Relaxed structures from a DFT study of the reaction N-SiH2Cl* + N2H4 → N-SiH2(NHNH2)* + HCl (co-reactant's ligand exchange; following N-H* + SiH2Cl2 → N-SiH2Cl* + HCl; the grafted Si is bonded to one NH of the surface) on β-Si3N4(0001) with 6.0 NH2 and 6.0 NH per nm²

They can include metastable forms and reference structures, such as a clean host or a free molecule. Learned potentials proposed many of the starting structures, and made any amorphous part.

A slab (H49N71Si46), relaxed in r2SCAN+rVV10 with the first 60 atoms held:
166
Lattice="13.1581 0 0 -6.5791 11.3953 0 0 0 27.5" pbc="T T F"
H 10.907 0.976 6
H 6.859 1.361 6
H 1.971 1.461 6
H 4.328 4.775 6
H 0.28 5.159 6
H 8.55 5.26 6
H -2.251 8.573 6
H 6.859 8.958 6
H 1.971 9.058 6
H 4.546 1.866 6.36
H -0.657 2.727 6.36
H 9.268 3.005 6.359
H -2.033 5.664 6.36
H 5.922 6.525 6.36
H 2.69 6.803 6.359
H 4.546 9.463 6.36
H -0.657 10.323 6.36
H -3.89 10.602 6.359
N 8.772 0 7.197
Si 10.487 0.212 7.197
Si 7.731 1.378 7.197
Si 1.52 2.207 7.197
N -0.203 2.392 7.197
N 4.609 2.426 7.197
N 8.752 2.779 7.197
N 2.193 3.798 7.197
Si 3.908 4.011 7.197
Si 1.152 5.177 7.197
Si 8.099 6.006 7.197
N -1.97 6.225 7.197
N 6.376 6.19 7.197
N 2.173 6.577 7.197
N -4.386 7.597 7.197
Si -2.672 7.809 7.197
Si 7.731 8.975 7.197
Si 1.52 9.804 7.197
N -0.203 9.989 7.197
N 4.609 10.023 7.197
N -4.406 10.375 7.197
N 4.386 0 8.649
N 10.985 1.02 8.649
N 1.97 1.372 8.649
N 6.782 1.406 8.649
Si 5.059 1.591 8.649
Si -1.152 2.42 8.649
Si 9.251 3.586 8.649
N -2.193 3.798 8.649
N 4.406 4.818 8.649
N 0.203 5.205 8.649
N 8.549 5.171 8.649
Si -1.52 5.39 8.649
Si 5.427 6.218 8.649
Si 2.672 7.384 8.649
N 4.386 7.597 8.649
N -2.173 8.617 8.649
N 1.97 8.969 8.649
N 6.782 9.003 8.649
Si 5.059 9.188 8.649
Si -1.152 10.017 8.649
Si -3.908 11.183 8.649
Si 10.493 0.201 10.103
Si 7.738 1.39 10.103
Si 1.505 2.208 10.102
N -0.219 2.392 10.095
N 4.618 2.414 10.095
N 8.76 2.792 10.095
N 2.193 3.799 10.131
Si 3.915 3.998 10.102
Si 1.158 5.188 10.102
Si 8.086 6.006 10.103
N -1.962 6.211 10.095
N 6.36 6.191 10.095
N 2.182 6.59 10.093
N -4.386 7.597 10.131
Si -2.665 7.798 10.103
Si 7.738 8.987 10.101
Si 1.505 9.803 10.103
N -0.219 9.988 10.093
N 4.617 10.009 10.096
N -4.4 10.389 10.094
N 2.193 11.394 10.131
N 4.384 0.003 11.643
N 10.992 1 11.558
N 1.951 1.377 11.556
N 6.797 1.421 11.558
Si 5.079 1.587 11.557
Si -1.163 2.408 11.558
Si 9.245 3.6 11.558
N 10.964 3.797 11.649
N 4.413 4.8 11.557
N 0.215 5.218 11.556
N 8.53 5.175 11.558
Si -1.506 5.384 11.557
Si 5.418 6.206 11.556
Si 2.669 7.4 11.551
N -2.169 8.6 11.556
N 1.947 8.97 11.561
N 6.796 9.017 11.557
Si 5.076 9.185 11.556
Si -1.166 10.008 11.552
Si -3.911 11.201 11.554
N 4.387 7.597 11.653
N -0.155 2.424 12.937
N 4.57 2.451 12.942
N 8.752 2.723 12.939
N 6.424 6.222 12.939
N -2.018 6.251 12.937
N 2.191 6.504 12.93
N -0.162 10.032 12.929
N 4.562 10.05 12.939
N -4.399 10.323 12.936
Si 10.477 0.231 13.025
Si 7.723 1.361 13.025
Si 1.538 2.205 13.022
Si 3.9 4.019 13.016
Si 1.142 5.15 13.018
Si 8.12 6.007 13.023
Si -2.678 7.825 13.022
Si 7.73 8.962 13.016
Si 1.528 9.815 13.023
N 2.197 3.794 13.183
N -4.385 7.598 13.185
N 2.195 11.393 13.183
H 4.158 1.817 13.626
H 9.506 2.681 13.625
H -0.497 3.094 13.625
H -2.428 5.619 13.624
H 2.968 6.418 13.585
H 6.082 6.891 13.626
H 4.191 9.412 13.638
H -3.641 10.278 13.617
H -0.51 10.695 13.621
H 1.752 7.913 14.241
N 10.917 1.135 14.425
N 6.733 1.281 14.437
N 2.101 1.376 14.428
N 4.346 4.927 14.427
N 0.149 5.099 14.428
N 8.677 5.177 14.43
N -2.236 8.726 14.428
N 1.963 8.899 14.416
N 6.732 8.925 14.435
H -0.517 5.85 14.548
H 1.795 0.424 14.567
H 11.894 1.353 14.558
H 6.073 2.026 14.602
H 8.371 4.224 14.566
H 5.337 5.079 14.563
H -1.256 8.927 14.57
H 6.138 9.735 14.56
H 10.486 0.808 15.279
H 7.228 1.026 15.281
H 2.042 1.912 15.283
H 3.918 4.588 15.279
H 0.659 4.928 15.284
H 8.619 5.71 15.286
H -2.671 8.41 15.284
H 7.258 8.734 15.279
H 4.233 6.982 15.522
H 4.862 8.387 16.06
Si 2.159 9.248 16.071
H 2.863 10.565 16.156
N 4.332 7.569 16.347
N 3.022 7.947 16.79
H 0.915 9.352 16.891
H 2.916 7.748 17.773

A slab (H49N71Si46), relaxed in r2SCAN+rVV10 with the first 60 atoms held:
166
Lattice="13.1581 0 0 -6.5791 11.3953 0 0 0 27.5" pbc="T T F"
H 10.907 0.976 6
H 6.859 1.361 6
H 1.971 1.461 6
H 4.328 4.775 6
H 0.28 5.159 6
H 8.55 5.26 6
H -2.251 8.573 6
H 6.859 8.958 6
H 1.971 9.058 6
H 4.546 1.866 6.36
H -0.657 2.727 6.36
H 9.268 3.005 6.359
H -2.033 5.664 6.36
H 5.922 6.525 6.36
H 2.69 6.803 6.359
H 4.546 9.463 6.36
H -0.657 10.323 6.36
H -3.89 10.602 6.359
N 8.772 0 7.197
Si 10.487 0.212 7.197
Si 7.731 1.378 7.197
Si 1.52 2.207 7.197
N -0.203 2.392 7.197
N 4.609 2.426 7.197
N 8.752 2.779 7.197
N 2.193 3.798 7.197
Si 3.908 4.011 7.197
Si 1.152 5.177 7.197
Si 8.099 6.006 7.197
N -1.97 6.225 7.197
N 6.376 6.19 7.197
N 2.173 6.577 7.197
N -4.386 7.597 7.197
Si -2.672 7.809 7.197
Si 7.731 8.975 7.197
Si 1.52 9.804 7.197
N -0.203 9.989 7.197
N 4.609 10.023 7.197
N -4.406 10.375 7.197
N 4.386 0 8.649
N 10.985 1.02 8.649
N 1.97 1.372 8.649
N 6.782 1.406 8.649
Si 5.059 1.591 8.649
Si -1.152 2.42 8.649
Si 9.251 3.586 8.649
N -2.193 3.798 8.649
N 4.406 4.818 8.649
N 0.203 5.205 8.649
N 8.549 5.171 8.649
Si -1.52 5.39 8.649
Si 5.427 6.218 8.649
Si 2.672 7.384 8.649
N 4.386 7.597 8.649
N -2.173 8.617 8.649
N 1.97 8.969 8.649
N 6.782 9.003 8.649
Si 5.059 9.188 8.649
Si -1.152 10.017 8.649
Si -3.908 11.183 8.649
Si 10.491 0.201 10.103
Si 7.736 1.391 10.107
Si 1.504 2.207 10.102
N -0.22 2.39 10.096
N 4.617 2.412 10.096
N 8.76 2.792 10.091
N 2.193 3.798 10.133
Si 3.915 3.996 10.101
Si 1.16 5.188 10.101
Si 8.085 6.007 10.101
N -1.961 6.214 10.094
N 6.36 6.19 10.095
N 2.182 6.591 10.094
N -4.388 7.598 10.131
Si -2.668 7.798 10.1
Si 7.736 8.988 10.102
Si 1.506 9.804 10.104
N -0.22 9.987 10.096
N 4.616 10.009 10.096
N -4.4 10.39 10.096
N 2.192 11.394 10.13
Si 9.249 3.602 11.549
N 4.383 0.002 11.649
N 10.987 0.999 11.559
N 1.948 1.375 11.558
N 6.799 1.424 11.562
Si 5.083 1.587 11.558
Si -1.166 2.403 11.558
N -2.19 3.798 11.641
N 4.41 4.8 11.556
N 0.217 5.223 11.557
N 8.536 5.179 11.553
Si -1.504 5.382 11.552
Si 5.416 6.206 11.555
Si 2.669 7.401 11.553
N -2.176 8.601 11.557
N 1.947 8.972 11.563
N 6.795 9.02 11.559
Si 5.074 9.187 11.558
Si -1.169 10.008 11.552
Si -3.913 11.2 11.555
N 4.387 7.598 11.65
N -0.16 2.416 12.939
N 4.55 2.448 12.935
N 8.756 2.733 12.923
N -2.02 6.244 12.933
N 6.422 6.218 12.936
N 2.196 6.509 12.939
N -0.167 10.01 12.932
N 4.553 10.053 12.939
N -4.401 10.318 12.938
Si 10.464 0.234 13.028
Si 7.722 1.382 13.048
Si 1.533 2.208 13.019
Si 3.896 4.021 13.016
Si 1.143 5.156 13.019
Si 8.116 6.001 13.02
Si -2.684 7.816 13.013
Si 7.723 8.958 13.021
Si 1.528 9.82 13.023
N 8.76 0.003 13.181
N 2.191 3.796 13.186
N 8.771 7.595 13.188
H 4.132 1.817 13.616
H 9.483 2.724 13.636
H -0.511 3.074 13.633
H -2.436 5.61 13.615
H 2.984 6.404 13.581
H 6.08 6.889 13.622
H 4.18 9.42 13.641
H -3.658 10.3 13.633
H -0.575 10.554 13.684
H 1.831 7.92 14.223
N 10.898 1.128 14.435
N 2.092 1.372 14.432
N 4.335 4.932 14.419
N 0.145 5.105 14.429
N 8.668 5.17 14.431
N 1.98 8.914 14.424
N 6.722 8.897 14.43
N 6.842 1.472 14.504
H 6.046 2.088 14.541
H -0.525 5.852 14.549
N -2.206 8.665 14.459
H 1.744 0.432 14.565
H 11.873 1.312 14.616
H 8.339 4.225 14.579
H 5.317 5.125 14.558
H -1.203 8.681 14.614
H 6.072 9.656 14.576
H 6.74 0.672 15.118
H 10.392 0.869 15.27
H 2.002 1.915 15.28
H 3.896 4.62 15.275
H 0.65 4.926 15.286
H 8.608 5.713 15.28
H -2.653 8.239 15.264
H 7.21 8.66 15.282
Si 1.858 9.297 16.079
H -1.441 10.258 16.062
H 2.534 10.601 16.308
N -0.521 10.524 16.403
N 0.248 9.368 16.71
H 2.477 8.213 16.888
H -0.625 11.121 17.217
H -0.036 8.861 17.537

A slab (H49N71Si46), relaxed in r2SCAN+rVV10 with the first 60 atoms held:
166
Lattice="13.1581 0 0 -6.5791 11.3953 0 0 0 27.5" pbc="T T F"
H 10.907 0.976 6
H 6.859 1.361 6
H 1.971 1.461 6
H 4.328 4.775 6
H 0.28 5.159 6
H 8.55 5.26 6
H -2.251 8.573 6
H 6.859 8.958 6
H 1.971 9.058 6
H 4.546 1.866 6.36
H -0.657 2.727 6.36
H 9.268 3.005 6.359
H -2.033 5.664 6.36
H 5.922 6.525 6.36
H 2.69 6.803 6.359
H 4.546 9.463 6.36
H -0.657 10.323 6.36
H -3.89 10.602 6.359
N 8.772 0 7.197
Si 10.487 0.212 7.197
Si 7.731 1.378 7.197
Si 1.52 2.207 7.197
N -0.203 2.392 7.197
N 4.609 2.426 7.197
N 8.752 2.779 7.197
N 2.193 3.798 7.197
Si 3.908 4.011 7.197
Si 1.152 5.177 7.197
Si 8.099 6.006 7.197
N -1.97 6.225 7.197
N 6.376 6.19 7.197
N 2.173 6.577 7.197
N -4.386 7.597 7.197
Si -2.672 7.809 7.197
Si 7.731 8.975 7.197
Si 1.52 9.804 7.197
N -0.203 9.989 7.197
N 4.609 10.023 7.197
N -4.406 10.375 7.197
N 4.386 0 8.649
N 10.985 1.02 8.649
N 1.97 1.372 8.649
N 6.782 1.406 8.649
Si 5.059 1.591 8.649
Si -1.152 2.42 8.649
Si 9.251 3.586 8.649
N -2.193 3.798 8.649
N 4.406 4.818 8.649
N 0.203 5.205 8.649
N 8.549 5.171 8.649
Si -1.52 5.39 8.649
Si 5.427 6.218 8.649
Si 2.672 7.384 8.649
N 4.386 7.597 8.649
N -2.173 8.617 8.649
N 1.97 8.969 8.649
N 6.782 9.003 8.649
Si 5.059 9.188 8.649
Si -1.152 10.017 8.649
Si -3.908 11.183 8.649
Si 10.492 0.201 10.102
Si 7.739 1.389 10.102
Si 1.506 2.208 10.102
N -0.219 2.392 10.095
N 4.617 2.413 10.096
N 8.76 2.792 10.095
N 2.193 3.799 10.132
Si 3.914 3.998 10.102
Si 1.159 5.189 10.102
Si 8.086 6.006 10.102
N -1.962 6.212 10.095
N 6.36 6.19 10.095
N 2.182 6.59 10.094
N -4.387 7.597 10.129
Si -2.666 7.798 10.103
Si 7.738 8.987 10.101
Si 1.505 9.803 10.104
N -0.219 9.988 10.095
N 4.616 10.01 10.095
N -4.4 10.389 10.095
N 2.193 11.394 10.132
N 4.384 0 11.649
N 10.989 1.004 11.556
N 1.953 1.377 11.556
N 6.795 1.416 11.553
Si 5.077 1.586 11.557
Si -1.163 2.409 11.557
Si 9.245 3.601 11.558
N 4.411 4.801 11.556
N 0.216 5.22 11.557
N 8.532 5.175 11.556
Si -1.505 5.387 11.558
Si 5.418 6.206 11.556
Si 2.67 7.4 11.554
N -2.173 8.602 11.556
N 1.95 8.971 11.561
N 6.794 9.016 11.556
Si 5.076 9.185 11.555
Si -1.166 10.005 11.555
Si -3.912 11.199 11.556
N -2.194 3.799 11.652
N 4.388 7.597 11.651
N -0.155 2.423 12.937
N 4.573 2.455 12.938
N 8.746 2.725 12.938
N 6.424 6.217 12.938
N -2.013 6.257 12.939
N 2.191 6.511 12.938
N -0.16 10.013 12.932
N 4.562 10.055 12.936
N -4.409 10.325 12.939
Si 10.474 0.233 13.021
Si 7.717 1.361 13.021
Si 1.54 2.207 13.02
Si 3.901 4.021 13.018
Si 1.145 5.156 13.018
Si 8.119 6.009 13.019
Si -2.679 7.829 13.024
Si 7.723 8.96 13.018
Si 1.53 9.812 13.022
N 8.771 -0.001 13.183
N 2.196 3.796 13.184
N -4.387 7.599 13.181
H 4.187 1.823 13.638
H 9.499 2.68 13.624
H -0.496 3.097 13.622
H -2.42 5.625 13.627
H 2.975 6.415 13.586
H 6.083 6.895 13.619
H 4.197 9.417 13.638
H -3.65 10.276 13.618
H -0.523 10.644 13.643
H 1.827 7.933 14.305
N 10.911 1.14 14.424
N 6.731 1.292 14.438
N 2.097 1.375 14.432
N 4.335 4.933 14.422
N 0.148 5.099 14.428
N 8.68 5.178 14.426
N -2.263 8.726 14.439
N 1.999 8.93 14.432
N 6.721 8.893 14.428
H 1.775 0.425 14.557
H 11.892 1.347 14.552
H 6.139 2.085 14.637
H 8.373 4.227 14.566
H 5.313 5.14 14.563
H -0.508 5.857 14.558
H 6.083 9.66 14.586
H -1.296 8.909 14.674
H 7.252 0.972 15.248
H 10.492 0.795 15.276
H 2.002 1.911 15.284
H 3.889 4.633 15.278
H 0.656 4.909 15.282
H 8.636 5.715 15.281
H -2.768 8.429 15.263
H 7.216 8.65 15.276
Si 2.243 9.418 16.04
H -0.812 10.954 16.077
H 3.528 10.14 16.285
N -0.281 10.207 16.517
N 1.09 10.581 16.591
H 2.25 8.164 16.848
H 1.323 11.256 17.308
H -0.66 10.031 17.441

A slab (H49N71Si46), relaxed in r2SCAN+rVV10 with the first 60 atoms held:
166
Lattice="13.1581 0 0 -6.5791 11.3953 0 0 0 27.5" pbc="T T F"
H 10.907 0.976 6
H 6.859 1.361 6
H 1.971 1.461 6
H 4.328 4.775 6
H 0.28 5.159 6
H 8.55 5.26 6
H -2.251 8.573 6
H 6.859 8.958 6
H 1.971 9.058 6
H 4.546 1.866 6.36
H -0.657 2.727 6.36
H 9.268 3.005 6.359
H -2.033 5.664 6.36
H 5.922 6.525 6.36
H 2.69 6.803 6.359
H 4.546 9.463 6.36
H -0.657 10.323 6.36
H -3.89 10.602 6.359
N 8.772 0 7.197
Si 10.487 0.212 7.197
Si 7.731 1.378 7.197
Si 1.52 2.207 7.197
N -0.203 2.392 7.197
N 4.609 2.426 7.197
N 8.752 2.779 7.197
N 2.193 3.798 7.197
Si 3.908 4.011 7.197
Si 1.152 5.177 7.197
Si 8.099 6.006 7.197
N -1.97 6.225 7.197
N 6.376 6.19 7.197
N 2.173 6.577 7.197
N -4.386 7.597 7.197
Si -2.672 7.809 7.197
Si 7.731 8.975 7.197
Si 1.52 9.804 7.197
N -0.203 9.989 7.197
N 4.609 10.023 7.197
N -4.406 10.375 7.197
N 4.386 0 8.649
N 10.985 1.02 8.649
N 1.97 1.372 8.649
N 6.782 1.406 8.649
Si 5.059 1.591 8.649
Si -1.152 2.42 8.649
Si 9.251 3.586 8.649
N -2.193 3.798 8.649
N 4.406 4.818 8.649
N 0.203 5.205 8.649
N 8.549 5.171 8.649
Si -1.52 5.39 8.649
Si 5.427 6.218 8.649
Si 2.672 7.384 8.649
N 4.386 7.597 8.649
N -2.173 8.617 8.649
N 1.97 8.969 8.649
N 6.782 9.003 8.649
Si 5.059 9.188 8.649
Si -1.152 10.017 8.649
Si -3.908 11.183 8.649
Si 10.492 0.201 10.102
Si 7.738 1.39 10.103
Si 1.506 2.208 10.102
N -0.219 2.393 10.095
N 4.618 2.414 10.095
N 8.76 2.792 10.095
N 2.193 3.799 10.131
Si 3.914 3.999 10.102
Si 1.159 5.189 10.102
Si 8.085 6.006 10.102
N -1.962 6.211 10.095
N 6.36 6.191 10.095
N 2.182 6.591 10.096
N -4.386 7.597 10.131
Si -2.665 7.797 10.101
Si 7.738 8.987 10.102
Si 1.505 9.803 10.103
N -0.219 9.987 10.093
N 4.616 10.01 10.096
N -4.399 10.389 10.095
N 2.193 11.393 10.131
Si -1.167 10.008 11.55
N 4.384 0.003 11.646
N 10.99 1.003 11.555
N 1.952 1.378 11.556
N 6.796 1.419 11.556
Si 5.078 1.588 11.557
Si -1.163 2.408 11.557
Si 9.244 3.601 11.558
N 4.411 4.802 11.556
N 0.216 5.221 11.558
N 8.532 5.176 11.557
Si -1.506 5.385 11.557
Si 5.417 6.206 11.556
Si 2.669 7.4 11.556
N -2.17 8.601 11.555
N 1.947 8.97 11.562
N 6.796 9.016 11.557
Si 5.077 9.185 11.555
Si -3.913 11.201 11.556
N 10.964 3.798 11.65
N 4.387 7.598 11.652
N -0.155 2.42 12.937
N 4.573 2.454 12.94
N 8.746 2.728 12.94
N 6.423 6.219 12.938
N -2.02 6.251 12.937
N 2.188 6.515 12.943
N -0.162 10.029 12.927
N 4.565 10.057 12.935
N -4.405 10.323 12.938
Si 10.476 0.235 13.021
Si 7.718 1.365 13.026
Si 1.539 2.207 13.022
Si 3.902 4.021 13.02
Si 1.145 5.155 13.02
Si 8.118 6.007 13.021
Si -2.683 7.825 13.017
Si 7.723 8.962 13.021
Si 1.529 9.819 13.018
N 8.774 0.002 13.178
N 2.197 3.797 13.182
N -4.387 7.599 13.187
H 4.176 1.822 13.634
H 9.5 2.685 13.626
H -0.499 3.089 13.625
H -2.438 5.619 13.619
H 2.972 6.416 13.591
H 6.08 6.892 13.622
H 4.225 9.42 13.649
H -3.655 10.291 13.626
H -0.503 10.715 13.6
H 1.799 7.941 14.317
N 10.908 1.143 14.423
N 6.738 1.266 14.441
N 2.1 1.378 14.429
N 4.334 4.935 14.423
N 0.144 5.095 14.426
N 8.679 5.178 14.429
N -2.221 8.721 14.426
N 1.957 8.94 14.444
N 6.724 8.897 14.433
H -0.529 5.838 14.548
H -1.229 8.88 14.541
H 1.78 0.431 14.575
H 11.886 1.342 14.571
H 6.103 2.022 14.648
H 8.369 4.227 14.568
H 5.314 5.134 14.565
H 6.096 9.671 14.598
H 10.46 0.827 15.272
H 7.246 0.944 15.259
H 2.055 1.918 15.282
H 3.892 4.627 15.278
H 0.64 4.902 15.285
H 8.624 5.714 15.284
H -2.64 8.379 15.281
H 7.22 8.648 15.277
H -0.604 10.657 15.932
Si 2.325 9.428 16.03
H 3.666 10.059 16.205
N 1.263 10.653 16.642
H 2.272 8.177 16.844
N -0.142 10.408 16.802
H -0.309 9.419 16.968
H 1.594 11.201 17.424
